Relaxed surfaces of ThZnAsN (R-3m)

Miller indices refer to the conventional cell with roughly a = 4.0 Å, c = 31.3 Å. A slab's termination, or an adsorbate's site, needn't be the most stable one. Unless it was free, the lattice is the bulk crystal's, which may come from another functional.

A (0001) slab (2 As, 2 N, 2 Th and 2 Zn atoms), relaxed in r2SCAN+rVV10:
8
Lattice="4.0179 0 0 -2.0089 3.4796 0 0 0 24.3294" pbc="T T F"
Zn 0 0 8.003
As 0 2.32 8.413
Th 2.009 1.16 10.702
N 0 0 11.257
N 2.009 1.16 13.072
Th 0 0 13.627
As 0 2.32 15.917
Zn 2.009 1.16 16.327

A (0001) slab (4 As, 4 N, 4 Th and 4 Zn atoms), relaxed in r2SCAN+rVV10 with the first 10 atoms held:
16
Lattice="4.0179 0 0 -2.0089 3.4796 0 0 0 34.8365" pbc="T T F"
N 0 0 11.271
N 2.009 1.16 13.058
Th 0 0 13.6
As 0 2.32 15.734
Zn 2.009 1.16 16.519
Zn 0 2.32 18.317
As 2.009 1.16 19.102
Th 0 0 21.237
N 0 2.32 21.778
N 0 0 23.565
Zn 0 0 8.003
As 0 2.32 8.413
Th 2.009 1.16 10.702
Th 0 2.32 24.134
As 2.009 1.16 26.424
Zn 0 0 26.834
